Relaxed crystal structures

La2Ir2Zn (Immm), relaxed in r2SCAN:
{"group": "Immm", "cell": {"a": 4.291, "b": 5.946, "c": 8.635}, "sites": [["La", "4i", 0, 0, 0.3044], ["Ir", "4g", 0, 0.2517, 0], ["Zn", "2b", 0, 0.5, 0.5]]}

La2Os2Zn (Immm), relaxed in r2SCAN:
{"group": "Immm", "cell": {"a": 4.566, "b": 5.065, "c": 9.751}, "sites": [["La", "4i", 0, 0, 0.3113], ["Os", "4g", 0, 0.2605, 0], ["Zn", "2b", 0, 0.5, 0.5]]}

La2Ir2Zn (P4/mbm), relaxed in r2SCAN:
{"group": "P4/mbm", "cell": {"a": 7.592, "c": 3.931}, "sites": [["La", "4h", 0.1637, 0.6637, 0.5], ["Ir", "4g", 0.3532, 0.8532, 0], ["Zn", "2a", 0, 0, 0]]}

La2Pt2Zn (Immm), relaxed in r2SCAN:
{"group": "Immm", "cell": {"a": 4.545, "b": 5.789, "c": 8.664}, "sites": [["La", "4i", 0, 0, 0.3051], ["Pt", "4g", 0, 0.2535, 0], ["Zn", "2b", 0, 0.5, 0.5]]}

Gd2Pt2Zn (Cmmm), relaxed in r2SCAN:
{"group": "Cmmm", "cell": {"a": 4.24, "b": 14.008, "c": 3.747}, "sites": [["Gd", "4j", 0, 0.3626, 0.5], ["Pt", "4i", 0, 0.181, 0], ["Zn", "2a", 0, 0, 0]]}

La2Ir2Zn (C2/c), relaxed in r2SCAN:
{"group": "C2/c", "cell": {"a": 10.096, "b": 5.63, "c": 8.183, "beta": 107.33}, "sites": [["La", "8f", 0.3538, 0.1512, 0.3522], ["Ir", "8f", 0.1347, 0.1504, 0.0221], ["Zn", "4e", 0, 0.1202, 0.25]]}

Hf2ZnBi2 (Immm), relaxed in PBE:
{"group": "Immm", "cell": {"a": 4.247, "b": 8.949, "c": 6.367}, "sites": [["Hf", "4i", 0, 0, 0.265], ["Bi", "4g", 0, 0.3005, 0], ["Zn", "2b", 0, 0.5, 0.5]]}

Nb2ZnBi2 (Immm), relaxed in PBE:
{"group": "Immm", "cell": {"a": 4.166, "b": 8.796, "c": 6.031}, "sites": [["Nb", "4i", 0, 0, 0.2665], ["Bi", "4g", 0, 0.2983, 0], ["Zn", "2b", 0, 0.5, 0.5]]}

Hf2ZnSn2 (Immm), relaxed in r2SCAN:
{"group": "Immm", "cell": {"a": 4.039, "b": 6.392, "c": 8.125}, "sites": [["Hf", "4i", 0, 0, 0.2906], ["Sn", "4g", 0, 0.276, 0], ["Zn", "2b", 0, 0.5, 0.5]]}

Hf2ZnSb2 (Immm), relaxed in r2SCAN:
{"group": "Immm", "cell": {"a": 3.786, "b": 7.568, "c": 7.502}, "sites": [["Hf", "4i", 0, 0, 0.2806], ["Sb", "4g", 0, 0.2827, 0], ["Zn", "2b", 0, 0.5, 0.5]]}

Pt2ZnBi2 (Immm), relaxed in r2SCAN:
{"group": "Immm", "cell": {"a": 4.145, "b": 5.659, "c": 8.94}, "sites": [["Bi", "4i", 0, 0, 0.3082], ["Pt", "4g", 0, 0.2552, 0], ["Zn", "2b", 0, 0.5, 0.5]]}

La2Os2Zn (C2/c), relaxed in r2SCAN:
{"group": "C2/c", "cell": {"a": 9.203, "b": 5.828, "c": 8.563, "beta": 103.86}, "sites": [["La", "8f", 0.3512, 0.1388, 0.3479], ["Os", "8f", 0.1381, 0.1381, 0.0084], ["Zn", "4e", 0, 0.1069, 0.25]]}
